Relaxed surfaces of Ti2NiB3 (R-3m)

Miller indices refer to the conventional cell with roughly a = 3.0 Å, c = 43.6 Å. A slab's termination, or an adsorbate's site, needn't be the most stable one. Unless it was free, the lattice is the bulk crystal's, which may come from another functional.

A (0001) slab (6 B, 2 Ni and 4 Ti atoms), relaxed in r2SCAN:
12
Lattice="3.0101 0 0 -1.5051 2.6069 0 0 0 28.0077" pbc="T T F"
Ni 0 0 7.361
Ti 0 1.738 9.167
B 0 0 10.769
B 1.505 0.869 10.752
Ti 0 1.738 12.38
B 0 0 14.007
B 1.505 0.869 14
Ti 0 1.738 15.627
B 1.505 0.869 17.239
B 0 0 17.256
Ti 0 1.738 18.841
Ni 1.505 0.869 20.647
